Relaxed surfaces of YScSe2 (R3m)

Miller indices refer to the conventional cell with roughly a = 3.9 Å, c = 20.6 Å. A slab's termination, or an adsorbate's site, needn't be the most stable one. Unless it was free, the lattice is the bulk crystal's, which may come from another functional.

A (01-12) slab (5 Sc, 10 Se and 5 Y atoms), relaxed in r2SCAN+rVV10 with the first 8 atoms held:
20
Lattice="3.8618 0 0 0 7.1831 0 0 0 29.6736" pbc="T T F"
Sc 1.931 2.396 11.951
Se 0 0.444 12.486
Y 0 5.106 14.008
Se 1.931 3.08 14.52
Sc 0 1.358 15.13
Se 1.931 6.589 15.665
Y 1.931 4.068 17.188
Se 0 2.042 17.699
Se 1.931 5.081 7.873
Y 0 7.105 7.91
Sc 0 3.533 8.869
Se 1.931 1.542 9.284
Y 1.931 6.16 10.763
Se 0 4.141 11.375
Sc 1.931 0.345 18.355
Se 0 5.558 18.751
Y 0 3.063 20.391
Se 1.931 1.049 21.053
Sc 0 6.393 21.237
Se 1.931 4.631 21.915

A (01-15) slab (6 Sc, 12 Se and 6 Y atoms), relaxed in r2SCAN+rVV10 with the first 8 atoms held:
24
Lattice="3.8618 0 0 1.9309 8.8145 0 0 0 28.7651" pbc="T T F"
Se 3.862 7.839 12.832
Sc 3.862 1.038 13.036
Se 1.931 2.865 13.088
Y 3.862 4.939 13.343
Se 1.931 5.724 15.422
Sc 3.862 7.738 15.627
Se 3.862 0.75 15.679
Y 1.931 2.824 15.933
Se 1.931 3.222 7.649
Se 1.931 7.085 7.65
Sc 3.862 5.158 7.991
Y 1.931 0.313 8.287
Se 3.862 1.127 10.255
Sc 1.931 3.145 10.378
Se 3.862 4.989 10.55
Y 1.931 7.08 10.683
Se 3.862 3.633 17.983
Se 3.862 7.463 18.228
Sc 1.931 5.592 18.368
Y 3.862 0.755 18.578
Sc 3.862 3.617 20.613
Se 1.931 1.563 20.683
Y 3.862 7.465 20.957
Se 1.931 5.394 21.179

A (02-21) slab (7 Sc, 14 Se and 7 Y atoms), relaxed in r2SCAN+rVV10 with the first 10 atoms held:
28
Lattice="3.8618 0 0 -1.9309 13.702 0 0 0 27.2606" pbc="T T F"
Se 1.931 11.577 11.951
Se 0 1.554 12.251
Y 0 6.442 12.65
Sc 0 10.043 12.944
Se 1.931 4.59 13.617
Se 1.931 8.268 13.918
Y 1.931 13.157 14.317
Sc 0 3.056 14.611
Se 0 11.305 15.284
Se 1.931 1.281 15.584
Y 0 0.054 7.997
Se 0 11.721 8.295
Se 1.931 1.808 8.921
Y 1.931 6.706 9.639
Sc 1.931 10.455 9.639
Se 0 4.788 10.131
Se 0 8.615 10.524
Y 0 13.404 10.914
Sc 1.931 3.318 11.241
Y 1.931 6.149 15.954
Sc 1.931 9.786 16.318
Se 0 4.354 17.098
Se 0 7.964 17.128
Y 0 12.898 17.712
Sc 1.931 2.64 17.802
Se 1.931 11.103 18.799
Se 0 1.089 18.862
Sc 0 9.43 19.213

A (01-18) slab (7 Sc, 14 Se and 7 Y atoms), relaxed in r2SCAN+rVV10 with the first 10 atoms held:
28
Lattice="3.8618 0 0 0 11.2323 0 0 0 29.3603" pbc="T T F"
Sc 1.931 6.072 12.38
Se 0 7.838 12.852
Y 1.931 9.797 13.578
Se 1.931 1.504 13.749
Sc 0 3.417 14.413
Se 1.931 5.182 14.885
Y 0 7.142 15.611
Se 0 10.081 15.782
Sc 1.931 0.761 16.446
Se 0 2.527 16.918
Se 0 9.675 7.695
Sc 1.931 0.08 8.454
Se 0 2.067 8.556
Y 1.931 3.806 9.679
Se 1.931 6.685 9.695
Sc 0 8.555 10.1
Se 1.931 10.393 10.848
Y 0 1.233 11.513
Se 0 4.124 11.76
Y 1.931 4.507 17.676
Se 1.931 7.462 17.785
Sc 0 9.323 18.565
Se 1.931 11.141 18.913
Y 0 1.848 19.72
Se 0 4.8 19.903
Sc 1.931 6.765 20.313
Se 0 8.392 21.221
Y 1.931 10.458 21.547
